Relaxed point defects in BeSnO3 (R-3c)

Each is one defect in a periodic cell, named by the atoms that it adds and removes. Nearby atoms may have rearranged, and its site needn't be the most stable one. Unless it was free, the lattice is the bulk crystal's, which may come from another functional.

Sn in place of one O atom (Be16O47Sn17, charge +2), loosely relaxed in r2SCAN:
80
Lattice="-4.8953 -8.479 0 -9.7907 0 0 -4.8953 -2.8263 -9.723" pbc="T T T"
O -13.868 -4.438 -8.775
Be -9.737 -5.692 -8.673
O -8.977 -7.014 -8.574
O -11.266 -5.76 -8.577
Be -14.649 -5.727 -8.623
O -9.03 -4.334 -8.584
O -11.404 -2.759 -8.604
Be -17.088 -9.932 -8.532
O -13.739 -9.934 -8.483
Be -12.198 -9.921 -8.491
O -16.362 -8.584 -8.533
O -11.403 -8.587 -8.533
O -13.867 -7.05 -8.536
O -6.403 -5.719 -8.549
O -6.519 -2.788 -8.482
O -8.874 -10.04 -8.249
Sn -7.373 -4.337 -7.469
Sn -12.103 -4.371 -7.437
Sn -14.689 -8.5 -7.331
Sn -9.796 -8.371 -7.297
Sn -3.998 -2.759 -6.271
O -12.988 -8.362 -6.151
O -8.156 -8.297 -6.104
O -15.579 -7.083 -6.099
Be -12.231 -7.03 -6.102
O -10.696 -7.04 -6.059
Be -7.332 -7.02 -6.126
O -13.026 -5.76 -6.06
O -8.076 -5.672 -6.105
O -10.446 -4.159 -6.098
O -5.667 -4.189 -6.092
O -15.315 -9.963 -6.047
O -10.637 -10.033 -5.983
O -8.02 -2.857 -5.988
Be -9.658 -2.831 -6.043
Be -6.449 -3.038 -5.451
Sn -9.76 -5.629 -4.854
Sn -7.254 -9.786 -4.752
Sn -14.66 -5.752 -4.848
Sn -12.375 -9.584 -4.737
O -6.543 -2.9 -3.853
O -3.985 -4.146 -3.809
Be -12.208 -4.214 -3.671
O -11.298 -8.401 -3.582
Be -9.75 -8.417 -3.56
O -6.407 -8.392 -3.604
O -13.854 -7.155 -3.608
O -8.979 -7.089 -3.644
O -11.451 -5.553 -3.636
O -6.524 -5.559 -3.622
O -8.868 -4.236 -3.625
O -11.421 -2.899 -3.593
O -9.054 -1.309 -3.56
Be -14.684 -8.44 -3.454
Be -7.346 -4.251 -3.544
O -4.091 -1.241 -3.444
Sn -12.2 -7.01 -2.387
Sn -7.339 -7.043 -2.403
Sn -9.783 -2.863 -2.397
Sn -4.866 -2.802 -2.433
O -5.663 -4.316 -1.292
O -8.025 -2.802 -1.336
O -10.701 -1.413 -1.279
Be -2.452 -1.428 -1.281
O -12.999 -8.528 -1.222
O -8.056 -8.532 -1.179
O -10.517 -6.979 -1.24
O -5.639 -7 -1.199
O -13.145 -5.664 -1.187
Be -9.76 -5.652 -1.218
O -8.223 -5.66 -1.217
Be -4.894 -5.653 -1.227
O -10.525 -4.328 -1.185
O -3.213 -2.778 -1.214
Be -7.34 -1.409 -1.187
O -5.796 -1.431 -1.21
Sn -9.75 -8.461 -0.047
Sn -12.204 -4.264 -0.033
Sn -7.328 -4.278 -0.043
Sn -9.794 -0.057 -0.043

Sn in place of one O atom (Be16O47Sn17, charge +4), loosely relaxed in r2SCAN:
80
Lattice="-4.8953 -8.479 0 -9.7907 0 0 -4.8953 -2.8263 -9.723" pbc="T T T"
Be -9.707 -5.718 -8.806
O -8.936 -7.016 -8.567
O -11.234 -5.771 -8.625
O -6.369 -5.685 -8.555
O -9.061 -4.333 -8.589
Be -17.094 -9.915 -8.521
O -13.736 -9.945 -8.46
Be -12.186 -9.929 -8.461
O -16.349 -8.582 -8.521
O -11.415 -8.581 -8.53
O -13.851 -6.981 -8.509
Be -14.616 -5.65 -8.466
O -11.426 -2.778 -8.524
O -6.492 -2.802 -8.453
O -13.874 -4.237 -8.365
O -8.899 -10.006 -8.295
Sn -7.421 -4.372 -7.463
Sn -11.908 -4.407 -7.407
Sn -14.68 -8.484 -7.343
Sn -9.814 -8.344 -7.304
Sn -4.25 -2.818 -6.552
O -8.121 -8.449 -6.087
O -13.017 -8.299 -6.126
O -15.569 -7.082 -6.093
Be -7.327 -7.088 -6.094
Be -12.243 -6.971 -6.11
O -10.703 -7.016 -6.067
O -8.108 -5.754 -6.113
O -12.991 -5.624 -6.111
O -5.75 -4.216 -6.078
O -10.439 -4.148 -6.062
O -15.377 -9.972 -6.049
O -10.673 -10.019 -6.009
O -8.046 -2.857 -5.97
Be -9.653 -2.812 -6.005
Be -6.524 -3.069 -5.399
Sn -16.993 -9.79 -4.777
Sn -14.673 -5.74 -4.831
Sn -9.736 -5.653 -4.82
Sn -12.371 -9.546 -4.741
O -3.985 -4.185 -3.794
O -6.558 -2.889 -3.824
O -8.959 -7.14 -3.655
O -11.442 -5.563 -3.66
Be -12.216 -4.233 -3.705
O -11.439 -2.891 -3.672
O -4.067 -1.346 -3.688
Be -9.718 -8.474 -3.633
O -11.267 -8.418 -3.567
O -6.395 -8.401 -3.603
O -13.82 -7.161 -3.644
O -6.535 -5.561 -3.624
O -8.866 -4.233 -3.611
O -9.052 -1.305 -3.569
Be -14.673 -8.428 -3.462
Be -7.342 -4.253 -3.51
Sn -4.846 -2.82 -2.471
Sn -12.19 -7.004 -2.382
Sn -7.332 -7.046 -2.405
Sn -9.783 -2.857 -2.406
O -5.668 -4.301 -1.287
O -5.762 -1.421 -1.257
O -8.077 -8.557 -1.219
O -12.979 -8.534 -1.184
O -10.536 -6.978 -1.201
O -5.635 -6.991 -1.222
O -13.137 -5.667 -1.184
Be -9.766 -5.657 -1.234
O -8.233 -5.671 -1.223
Be -4.887 -5.635 -1.234
O -10.535 -4.335 -1.233
O -3.214 -2.776 -1.214
O -8.091 -2.749 -1.224
O -10.685 -1.433 -1.233
Be -7.31 -1.409 -1.219
Be -2.444 -1.433 -1.239
Sn -9.751 -8.451 -0.052
Sn -7.343 -4.294 -0.056
Sn -9.796 -0.023 -0.071
Sn -12.167 -4.27 -0.041

Sn in place of one O atom (Be16O47Sn17, charge +6), loosely relaxed in r2SCAN:
80
Lattice="-4.8953 -8.479 0 -9.7907 0 0 -4.8953 -2.8263 -9.723" pbc="T T T"
Sn -12.244 -7.16 -9.673
Be -9.668 -5.674 -9.05
O -11.214 -5.725 -8.755
O -8.928 -6.978 -8.639
O -9.113 -4.287 -8.609
O -13.711 -9.894 -8.511
Be -12.178 -9.893 -8.476
O -16.319 -8.592 -8.52
O -11.364 -8.582 -8.521
O -13.875 -6.961 -8.504
O -6.416 -5.657 -8.523
O -11.436 -2.811 -8.487
Be -17.058 -9.932 -8.412
Be -14.675 -5.658 -8.396
O -6.439 -2.791 -8.38
O -8.876 -10.038 -8.255
O -13.89 -4.22 -8.26
Sn -11.868 -4.482 -7.423
Sn -7.564 -4.407 -7.43
Sn -14.658 -8.488 -7.309
Sn -9.739 -8.22 -7.291
Sn -4.97 -2.854 -6.931
O -15.47 -9.988 -6.096
O -12.992 -8.386 -6.083
O -8.048 -8.416 -6.108
O -15.522 -7.065 -6.069
Be -7.271 -7.064 -6.061
O -10.717 -6.912 -6.118
O -12.99 -5.629 -6.136
O -10.496 -9.738 -6.027
Be -12.26 -7.024 -6.035
O -8.106 -5.743 -6.017
O -5.935 -4.284 -5.97
O -10.513 -4.139 -6.005
O -8.139 -2.954 -5.959
Be -9.731 -2.808 -5.987
Sn -12.217 -9.793 -4.816
Sn -14.633 -5.701 -4.816
Sn -9.762 -5.652 -4.776
Sn -16.967 -9.69 -4.746
Be -7.25 -4.094 -4.666
O -3.929 -4.12 -3.879
Be -9.734 -8.466 -3.673
O -8.949 -7.146 -3.66
O -6.583 -5.461 -3.68
Be -12.179 -4.199 -3.741
O -8.722 -4.196 -3.68
O -6.549 -2.915 -3.712
O -11.44 -2.836 -3.693
O -8.991 -1.312 -3.666
O -4.018 -1.307 -3.719
Be -14.557 -8.417 -3.624
O -11.273 -8.433 -3.643
O -6.297 -8.365 -3.599
O -13.798 -7.094 -3.625
O -11.413 -5.526 -3.623
Be -7.286 -4.194 -2.598
Sn -7.312 -7.058 -2.451
Sn -9.767 -2.807 -2.496
Sn -4.788 -2.793 -2.547
Sn -12.147 -7.024 -2.418
O -8.16 -5.506 -1.414
O -5.772 -4.307 -1.445
O -7.969 -2.88 -1.41
Be -9.732 -5.599 -1.32
Be -4.878 -5.595 -1.286
O -10.488 -4.274 -1.271
Be -7.23 -1.477 -1.323
O -5.693 -1.409 -1.291
O -12.911 -8.601 -1.227
O -8.015 -8.516 -1.169
O -10.49 -6.929 -1.238
O -5.648 -6.936 -1.213
O -13.129 -5.672 -1.209
O -10.656 -1.453 -1.202
Be -2.438 -1.429 -1.191
O -3.26 -2.763 -1.148
Sn -14.621 -8.46 -0.221
Sn -9.769 -8.399 -0.077
Sn -12.112 -4.297 -0.061

Sn in place of one O atom (Be16O47Sn17, charge -2), loosely relaxed in r2SCAN:
80
Lattice="-4.8953 -8.479 0 -9.7907 0 0 -4.8953 -2.8263 -9.723" pbc="T T T"
Sn -17.123 -7.089 -9.695
Sn -12.252 -7.051 -9.701
O -13.79 -4.377 -8.983
O -11.504 -2.693 -8.673
O -13.768 -9.847 -8.57
Be -12.257 -9.78 -8.638
O -13.97 -6.993 -8.582
Be -14.664 -5.595 -8.585
Be -9.818 -5.601 -8.59
O -6.535 -2.599 -8.592
Be -17.212 -9.895 -8.535
O -16.412 -8.565 -8.463
O -11.468 -8.481 -8.462
O -9 -6.904 -8.491
O -6.43 -5.656 -8.538
O -11.341 -5.634 -8.519
O -9.074 -4.25 -8.458
O -9.038 -10.103 -8.263
Be -5.472 -2.429 -7.4
Sn -14.657 -8.478 -7.317
Sn -9.781 -8.317 -7.283
Sn -7.402 -4.306 -7.343
Sn -12.248 -4.234 -7.269
O -5.533 -3.872 -6.839
O -13.02 -5.947 -6.278
O -15.303 -10.02 -6.212
O -10.578 -9.906 -6.193
O -12.965 -8.489 -6.085
O -8.171 -8.284 -6.144
O -15.606 -7.188 -6.082
Be -12.205 -7.154 -6.096
Be -7.33 -7.046 -6.11
Be -9.694 -2.872 -6.099
O -8.143 -2.868 -6.09
O -10.675 -7.049 -6.014
O -8.028 -5.684 -6.005
O -10.449 -4.198 -6.021
Sn -4.192 -3.246 -5.311
Sn -16.971 -9.797 -4.857
Sn -7.323 -1.444 -4.852
Sn -14.651 -5.843 -4.814
Sn -9.771 -5.655 -4.813
O -11.306 -8.526 -3.658
O -6.483 -2.955 -3.711
O -9.036 -1.427 -3.697
Be -14.627 -8.543 -3.556
O -6.362 -8.413 -3.563
O -13.805 -7.264 -3.59
O -9.007 -7.158 -3.638
O -11.466 -5.633 -3.594
O -8.862 -4.262 -3.609
Be -7.32 -4.262 -3.581
Be -9.773 -8.495 -3.534
O -6.606 -5.586 -3.482
O -11.492 -3.014 -3.41
Be -12.222 -4.33 -3.228
O -4.112 -1.269 -3.228
O -3.913 -4.523 -2.768
Sn -12.178 -7.13 -2.401
Sn -7.354 -7.054 -2.382
Sn -9.775 -2.87 -2.416
Sn -4.934 -2.795 -2.246
Be -4.717 -5.504 -1.498
O -13.031 -8.621 -1.332
O -10.481 -7.016 -1.285
O -5.602 -6.883 -1.271
O -8.041 -2.845 -1.34
O -10.72 -1.405 -1.305
Be -2.474 -1.413 -1.283
Be -9.771 -5.661 -1.177
O -10.578 -4.357 -1.192
O -8.043 -8.506 -1.091
O -8.245 -5.667 -1.134
O -5.656 -4.282 -1.063
O -5.877 -1.425 -1.053
O -3.262 -2.684 -0.985
O -13.057 -5.926 -0.881
Be -7.447 -1.462 -0.899
Sn -14.691 -8.443 -0.218
Sn -9.791 -8.444 -0.003

Sn in place of one O atom (Be16O47Sn17, charge +3, atomic moments summing to 0.9 μB), loosely relaxed in r2SCAN:
80
Lattice="-4.8953 -8.479 0 -9.7907 0 0 -4.8953 -2.8263 -9.723" pbc="T T T"
Be -9.718 -5.707 -8.759
O -8.957 -7.019 -8.574
O -11.246 -5.767 -8.604
O -9.048 -4.332 -8.588
O -11.41 -2.765 -8.57
Be -17.088 -9.922 -8.535
O -13.736 -9.933 -8.475
Be -12.192 -9.919 -8.476
O -16.357 -8.581 -8.526
O -11.407 -8.579 -8.528
O -13.862 -7.006 -8.524
Be -14.631 -5.673 -8.533
O -6.387 -5.702 -8.55
O -13.892 -4.311 -8.529
O -6.518 -2.791 -8.474
O -8.884 -10.029 -8.257
Sn -7.401 -4.351 -7.466
Sn -11.978 -4.389 -7.412
Sn -14.688 -8.492 -7.339
Sn -9.808 -8.355 -7.296
Sn -4.125 -2.777 -6.426
O -8.146 -8.367 -6.091
O -13.003 -8.328 -6.137
O -15.572 -7.081 -6.098
Be -7.327 -7.055 -6.105
Be -12.24 -6.997 -6.104
O -10.701 -7.022 -6.063
O -13.012 -5.689 -6.086
O -8.087 -5.711 -6.104
O -10.43 -4.152 -6.075
O -5.691 -4.193 -6.095
O -15.342 -9.969 -6.05
O -10.647 -10.024 -5.988
O -8.025 -2.854 -5.976
Be -9.646 -2.819 -6.017
Be -6.48 -3.056 -5.424
Sn -17.034 -9.809 -4.785
Sn -14.665 -5.743 -4.839
Sn -9.743 -5.642 -4.833
Sn -12.372 -9.564 -4.737
O -3.98 -4.169 -3.796
O -6.548 -2.896 -3.839
O -11.446 -5.561 -3.65
Be -12.209 -4.225 -3.684
O -11.284 -8.408 -3.572
Be -9.734 -8.449 -3.589
O -6.409 -8.41 -3.616
O -13.841 -7.165 -3.629
O -8.971 -7.117 -3.645
O -6.528 -5.563 -3.629
O -8.862 -4.236 -3.615
O -11.428 -2.897 -3.632
O -9.049 -1.308 -3.567
O -4.08 -1.298 -3.566
Be -14.686 -8.441 -3.478
Be -7.34 -4.255 -3.531
Sn -4.858 -2.815 -2.457
Sn -7.327 -7.052 -2.411
Sn -12.2 -7.007 -2.381
Sn -9.784 -2.862 -2.407
O -5.672 -4.311 -1.291
O -8.072 -2.765 -1.258
O -10.698 -1.429 -1.256
Be -2.452 -1.434 -1.266
O -12.989 -8.531 -1.195
O -8.072 -8.549 -1.206
O -10.529 -6.979 -1.224
O -5.64 -6.998 -1.207
O -13.145 -5.669 -1.182
Be -9.761 -5.658 -1.235
O -8.225 -5.669 -1.225
Be -4.895 -5.646 -1.227
O -10.532 -4.337 -1.212
O -3.219 -2.779 -1.21
Be -7.323 -1.406 -1.201
O -5.778 -1.428 -1.235
Sn -9.751 -8.451 -0.052
Sn -7.339 -4.288 -0.051
Sn -9.8 -0.044 -0.057
Sn -12.183 -4.273 -0.038

Sn in place of one O atom (Be16O47Sn17, charge +5, atomic moments summing to 0.7 μB), loosely relaxed in r2SCAN:
80
Lattice="-4.8953 -8.479 0 -9.7907 0 0 -4.8953 -2.8263 -9.723" pbc="T T T"
Sn -12.238 -7.132 -9.686
Be -9.702 -5.66 -8.875
O -11.241 -5.715 -8.691
O -8.942 -6.975 -8.635
O -9.059 -4.288 -8.599
Be -17.07 -9.914 -8.461
O -13.689 -9.914 -8.492
O -16.319 -8.578 -8.534
O -11.373 -8.567 -8.544
O -13.883 -6.977 -8.523
Be -14.674 -5.662 -8.455
O -6.418 -5.659 -8.54
O -11.429 -2.789 -8.506
Be -12.144 -9.901 -8.429
O -13.909 -4.247 -8.352
O -8.875 -10.005 -8.312
O -6.369 -2.77 -8.307
Sn -11.956 -4.416 -7.399
Sn -7.475 -4.347 -7.422
Sn -14.653 -8.485 -7.32
Sn -9.758 -8.247 -7.308
Sn -4.729 -2.854 -6.757
O -15.451 -9.985 -6.107
O -10.567 -9.728 -6.08
O -13.001 -8.375 -6.085
O -8.064 -8.399 -6.116
O -15.534 -7.069 -6.078
Be -12.249 -7.023 -6.05
Be -7.282 -7.049 -6.07
O -10.703 -6.931 -6.108
O -13.007 -5.65 -6.132
O -8.089 -5.708 -6.024
O -5.923 -4.271 -5.953
O -10.515 -4.144 -6.03
Be -9.73 -2.816 -6
O -8.14 -2.949 -5.936
Sn -12.217 -9.787 -4.824
Sn -16.994 -9.733 -4.792
Sn -14.645 -5.711 -4.816
Sn -9.769 -5.652 -4.799
Be -7.267 -4.097 -4.694
O -3.946 -4.153 -3.828
Be -9.745 -8.461 -3.689
O -8.96 -7.141 -3.664
O -6.586 -5.479 -3.674
Be -12.193 -4.209 -3.722
O -8.739 -4.205 -3.679
O -11.435 -2.854 -3.712
O -6.552 -2.92 -3.701
O -8.991 -1.317 -3.66
O -4.045 -1.312 -3.741
Be -14.585 -8.435 -3.615
O -11.284 -8.441 -3.63
O -6.329 -8.394 -3.621
O -13.821 -7.11 -3.617
O -11.424 -5.539 -3.625
Be -7.256 -4.206 -2.625
Sn -7.31 -7.073 -2.459
Sn -9.771 -2.804 -2.491
Sn -4.791 -2.783 -2.532
Sn -12.165 -7.034 -2.412
O -8.157 -5.515 -1.407
O -5.777 -4.314 -1.45
O -7.974 -2.864 -1.401
Be -9.729 -5.603 -1.323
Be -4.884 -5.612 -1.286
O -10.493 -4.28 -1.277
Be -7.239 -1.458 -1.31
O -5.696 -1.413 -1.274
O -12.926 -8.589 -1.221
O -8.02 -8.522 -1.184
O -5.648 -6.955 -1.224
O -10.487 -6.937 -1.233
O -13.131 -5.664 -1.21
O -3.202 -2.764 -1.224
O -10.645 -1.436 -1.217
Be -2.417 -1.423 -1.22
Sn -14.634 -8.463 -0.159
Sn -9.749 -8.418 -0.062
Sn -12.136 -4.275 -0.069

Sn in place of one O atom (Be16O47Sn17, charge -1, atomic moments summing to 0.9 μB), loosely relaxed in r2SCAN:
80
Lattice="-4.8953 -8.479 0 -9.7907 0 0 -4.8953 -2.8263 -9.723" pbc="T T T"
Sn -14.687 -11.263 -9.713
Sn -17.12 -7.104 -9.687
Sn -12.245 -7.058 -9.698
O -13.842 -4.378 -8.922
Be -12.265 -9.77 -8.604
O -13.982 -7.007 -8.583
Be -14.694 -5.618 -8.596
Be -9.812 -5.62 -8.593
O -11.489 -2.721 -8.618
O -6.547 -2.596 -8.597
Be -17.197 -9.922 -8.47
O -13.783 -9.849 -8.536
O -11.458 -8.476 -8.452
O -8.991 -6.921 -8.476
O -6.455 -5.655 -8.528
O -11.335 -5.634 -8.527
O -9.076 -4.267 -8.487
O -16.422 -8.576 -8.429
O -9.026 -10.108 -8.238
Be -5.526 -2.434 -7.387
Sn -14.676 -8.48 -7.288
Sn -9.755 -8.333 -7.255
Sn -12.271 -4.272 -7.311
Sn -7.45 -4.3 -7.332
O -5.592 -3.857 -6.777
O -13.014 -5.981 -6.256
O -10.559 -9.905 -6.177
O -15.399 -9.988 -6.113
O -12.979 -8.51 -6.079
O -8.133 -8.326 -6.075
Be -12.194 -7.191 -6.096
O -15.585 -7.121 -6.061
Be -7.318 -7.051 -6.051
O -8.202 -2.853 -6.092
Be -9.757 -2.848 -6.068
O -10.665 -7.053 -6.006
O -8.054 -5.705 -6.01
O -10.49 -4.192 -6.046
Sn -4.134 -3.271 -5.411
Sn -7.313 -1.457 -4.855
Sn -17.058 -9.824 -4.788
Sn -14.585 -5.81 -4.81
Sn -9.785 -5.637 -4.818
O -11.311 -8.516 -3.658
O -6.459 -2.957 -3.72
O -9.008 -1.42 -3.679
Be -14.628 -8.549 -3.599
O -6.375 -8.444 -3.598
O -13.83 -7.248 -3.6
O -9.002 -7.133 -3.627
O -11.466 -5.62 -3.594
O -6.56 -5.605 -3.561
O -8.839 -4.264 -3.617
Be -7.292 -4.271 -3.614
Be -9.78 -8.466 -3.545
O -11.472 -2.978 -3.479
O -4.091 -1.249 -3.305
Be -12.199 -4.307 -3.234
O -3.903 -4.498 -2.832
Sn -12.182 -7.122 -2.406
Sn -7.339 -7.056 -2.399
Sn -9.754 -2.862 -2.426
Sn -4.904 -2.783 -2.278
Be -4.727 -5.511 -1.485
O -13.01 -8.606 -1.307
O -10.493 -7.002 -1.265
O -5.597 -6.899 -1.294
O -8.037 -2.835 -1.324
O -10.713 -1.4 -1.306
Be -9.767 -5.654 -1.195
O -8.234 -5.666 -1.158
O -10.581 -4.348 -1.215
Be -2.46 -1.409 -1.218
O -8.048 -8.504 -1.109
O -5.654 -4.279 -1.091
O -5.836 -1.406 -1.098
O -3.242 -2.702 -1.013
Be -7.385 -1.456 -1.018
O -13.062 -5.905 -0.911
Sn -14.676 -8.447 -0.192

Sn in place of one Be atom (Be15O48Sn17, charge +2), loosely relaxed in r2SCAN:
80
Lattice="-4.8953 -8.479 0 -9.7907 0 0 -4.8953 -2.8263 -9.723" pbc="T T T"
Sn -17.123 -7.083 -9.72
Sn -12.255 -7.064 -9.722
Sn -4.895 -2.828 -9.696
Be -17.148 -9.91 -8.503
O -13.762 -9.899 -8.523
Be -12.216 -9.897 -8.502
O -8.904 -9.881 -8.505
O -16.376 -8.572 -8.523
O -11.464 -8.547 -8.531
O -13.918 -6.97 -8.521
O -9.005 -6.98 -8.527
O -11.331 -5.67 -8.529
Be -9.789 -5.653 -8.497
O -6.448 -5.656 -8.53
Be -14.692 -5.633 -8.501
O -13.895 -4.309 -8.504
O -9.034 -4.31 -8.528
O -11.46 -2.757 -8.53
O -6.573 -2.771 -8.504
Sn -14.686 -8.479 -7.373
Sn -9.795 -8.441 -7.334
Sn -12.201 -4.255 -7.335
Sn -7.372 -4.264 -7.333
O -15.334 -9.964 -6.11
O -10.756 -9.812 -6.107
O -8.149 -8.433 -6.061
O -13.073 -8.299 -6.111
O -15.647 -7.176 -6.108
Be -7.398 -7.084 -6.13
Be -12.225 -7.01 -6.129
O -10.688 -7.04 -6.102
O -13.017 -5.684 -6.059
O -8.139 -5.738 -6.103
O -5.706 -4.411 -6.104
O -10.543 -4.181 -6.101
Be -9.749 -2.865 -6.129
O -8.203 -2.843 -6.059
O -12.905 -2.738 -6.104
Sn -4.894 -2.826 -5.281
Sn -16.913 -9.788 -4.878
Sn -12.434 -9.754 -4.88
Sn -14.708 -5.895 -4.88
Sn -9.788 -5.653 -4.864
O -4.054 -4.142 -3.805
O -6.454 -2.897 -3.804
O -4.174 -1.438 -3.806
Be -9.816 -8.489 -3.714
O -9.029 -7.165 -3.655
O -11.479 -5.554 -3.654
Be -7.319 -4.258 -3.713
Be -12.232 -4.21 -3.715
O -8.86 -4.239 -3.655
O -11.362 -8.491 -3.647
O -6.425 -8.432 -3.578
O -13.878 -7.175 -3.58
O -6.545 -5.594 -3.644
O -11.462 -2.871 -3.645
O -9.064 -1.348 -3.579
Be -14.684 -8.478 -3.36
Sn -12.193 -7.045 -2.405
Sn -7.381 -7.038 -2.405
Sn -9.792 -2.873 -2.405
Sn -4.894 -2.827 -2.254
O -8.148 -8.582 -1.268
O -13.147 -5.61 -1.266
O -8.073 -2.765 -1.266
O -13.034 -8.532 -1.228
O -10.547 -6.987 -1.207
O -5.674 -7.022 -1.227
Be -9.789 -5.652 -1.194
Be -4.9 -5.689 -1.211
O -8.252 -5.642 -1.205
O -10.566 -4.327 -1.207
O -5.683 -4.346 -1.218
O -3.183 -2.75 -1.217
O -10.662 -1.406 -1.226
Be -7.372 -1.39 -1.212
O -5.816 -1.383 -1.219
Be -2.414 -1.4 -1.211
Sn -9.782 -8.465 0.001

Sn in place of one Be atom (Be15O48Sn17, charge +1, atomic moments summing to 0.9 μB), loosely relaxed in r2SCAN:
80
Lattice="-4.8953 -8.479 0 -9.7907 0 0 -4.8953 -2.8263 -9.723" pbc="T T T"
Sn -14.679 -11.277 -9.704
Sn -17.112 -7.087 -9.704
Sn -12.264 -7.073 -9.705
Sn -4.893 -2.828 -9.703
Be -17.152 -9.906 -8.484
O -13.759 -9.879 -8.526
Be -12.214 -9.901 -8.485
O -8.904 -9.863 -8.538
O -16.36 -8.58 -8.526
O -11.485 -8.548 -8.488
O -13.933 -6.977 -8.526
O -8.99 -6.974 -8.492
O -11.333 -5.682 -8.494
Be -9.788 -5.652 -8.478
O -6.433 -5.673 -8.49
Be -14.686 -5.629 -8.486
O -13.879 -4.314 -8.538
O -9.043 -4.299 -8.491
O -6.585 -2.779 -8.539
O -11.449 -2.735 -8.49
Sn -14.686 -8.478 -7.354
Sn -9.793 -8.457 -7.33
Sn -7.359 -4.254 -7.33
Sn -12.216 -4.248 -7.331
O -15.345 -9.961 -6.098
O -10.761 -9.841 -6.145
O -8.115 -8.409 -6.127
O -13.073 -8.311 -6.098
O -15.639 -7.169 -6.097
O -10.676 -7.061 -6.081
Be -7.389 -7.06 -6.148
Be -12.211 -7.031 -6.148
O -13.015 -5.727 -6.127
O -8.128 -5.716 -6.079
O -5.678 -4.397 -6.144
O -10.568 -4.183 -6.078
Be -9.775 -2.87 -6.15
O -8.243 -2.825 -6.129
O -12.932 -2.721 -6.143
Sn -4.895 -2.825 -5.223
Sn -16.94 -9.78 -4.888
Sn -12.43 -9.784 -4.889
Sn -14.686 -5.876 -4.889
Sn -9.79 -5.653 -4.862
O -4.002 -4.234 -3.939
O -6.561 -2.896 -3.944
O -4.119 -1.35 -3.938
Be -9.806 -8.475 -3.754
Be -7.337 -4.256 -3.755
Be -12.223 -4.227 -3.755
O -9.022 -7.148 -3.658
O -11.467 -5.569 -3.658
O -8.879 -4.242 -3.656
O -11.352 -8.504 -3.64
O -6.419 -8.427 -3.591
O -13.877 -7.184 -3.589
O -6.538 -5.579 -3.638
O -11.477 -2.873 -3.637
O -9.071 -1.347 -3.591
Be -14.684 -8.479 -3.416
Sn -12.192 -7.056 -2.41
Sn -7.374 -7.033 -2.411
Sn -9.801 -2.87 -2.409
Sn -4.894 -2.827 -2.129
O -8.156 -8.579 -1.273
O -13.141 -5.607 -1.273
O -8.073 -2.774 -1.274
O -13.036 -8.527 -1.22
O -10.551 -6.984 -1.208
O -5.679 -7.028 -1.22
Be -9.79 -5.653 -1.213
Be -4.892 -5.708 -1.173
O -8.256 -5.649 -1.205
O -10.563 -4.328 -1.206
O -10.656 -1.405 -1.221
Be -7.39 -1.39 -1.172
Be -2.402 -1.385 -1.171
O -5.679 -4.392 -1.092
O -3.148 -2.725 -1.09
O -5.855 -1.364 -1.094
